Relaxed crystal structures

RhBe3 (I4/mmm), relaxed in r2SCAN:
{"group": "I4/mmm", "cell": {"a": 3.335, "c": 13.646}, "sites": [["Rh", "4e", 0, 0, 0.1218], ["Be", "4c", 0, 0.5, 0], ["Be", "4d", 0, 0.5, 0.25], ["Be", "4e", 0, 0, 0.3715]]}

CoBe2Si (I4/mmm), relaxed in PBEsol:
{"group": "I4/mmm", "cell": {"a": 3.282, "c": 13.759}, "sites": [["Co", "4e", 0, 0, 0.1255], ["Be", "4c", 0, 0.5, 0], ["Be", "4d", 0, 0.5, 0.25], ["Si", "4e", 0, 0, 0.3764]]}

CoBe2Al (I4/mmm), relaxed in r2SCAN:
{"group": "I4/mmm", "cell": {"a": 3.426, "c": 13.481}, "sites": [["Co", "4e", 0, 0, 0.121], ["Be", "4c", 0, 0.5, 0], ["Be", "4d", 0, 0.5, 0.25], ["Al", "4e", 0, 0, 0.3739]]}

RuBe2Si (I4/mmm), relaxed in r2SCAN:
{"group": "I4/mmm", "cell": {"a": 3.495, "c": 13.828}, "sites": [["Ru", "4e", 0, 0, 0.1177], ["Be", "4c", 0, 0.5, 0], ["Be", "4d", 0, 0.5, 0.25], ["Si", "4e", 0, 0, 0.3751]]}

TiAl2Si (I4/mmm), relaxed in PBEsol:
{"group": "I4/mmm", "cell": {"a": 3.772, "c": 16.539}, "sites": [["Ti", "4e", 0, 0, 0.1226], ["Al", "4c", 0, 0.5, 0], ["Al", "4d", 0, 0.5, 0.25], ["Si", "4e", 0, 0, 0.3812]]}

ScBeSi2 (I4/mmm), relaxed in PBEsol:
{"group": "I4/mmm", "cell": {"a": 3.677, "c": 16.819}, "sites": [["Sc", "4e", 0, 0, 0.1237], ["Si", "4c", 0, 0.5, 0], ["Be", "4d", 0, 0.5, 0.25], ["Si", "4e", 0, 0, 0.3327]]}

TiAl2Si (I4/mmm), relaxed in r2SCAN:
{"group": "I4/mmm", "cell": {"a": 3.792, "c": 16.491}, "sites": [["Ti", "4e", 0, 0, 0.1327], ["Al", "4c", 0, 0.5, 0], ["Si", "4d", 0, 0.5, 0.25], ["Al", "4e", 0, 0, 0.3795]]}

CoCuBe2 (I4/mmm), relaxed in PBEsol:
{"group": "I4/mmm", "cell": {"a": 3.674, "c": 10.497}, "sites": [["Co", "4e", 0, 0, 0.1228], ["Be", "4c", 0, 0.5, 0], ["Be", "4d", 0, 0.5, 0.25], ["Cu", "4e", 0, 0, 0.372]]}

CuBe3 (I4/mmm), relaxed in r2SCAN:
{"group": "I4/mmm", "cell": {"a": 3.652, "c": 10.527}, "sites": [["Cu", "4e", 0, 0, 0.1261], ["Be", "4c", 0, 0.5, 0], ["Be", "4d", 0, 0.5, 0.25], ["Be", "4e", 0, 0, 0.3754]]}

Li3Al (I4/mmm), relaxed in PBEsol:
{"group": "I4/mmm", "cell": {"a": 4.633, "c": 12.35}, "sites": [["Al", "4e", 0, 0, 0.1135], ["Li", "4c", 0, 0.5, 0], ["Li", "4d", 0, 0.5, 0.25], ["Li", "4e", 0, 0, 0.3645]]}

RuBe3 (I4/mmm), relaxed in r2SCAN:
{"group": "I4/mmm", "cell": {"a": 3.277, "c": 14.079}, "sites": [["Ru", "4e", 0, 0, 0.1198], ["Be", "4c", 0, 0.5, 0], ["Be", "4d", 0, 0.5, 0.25], ["Be", "4e", 0, 0, 0.3697]]}
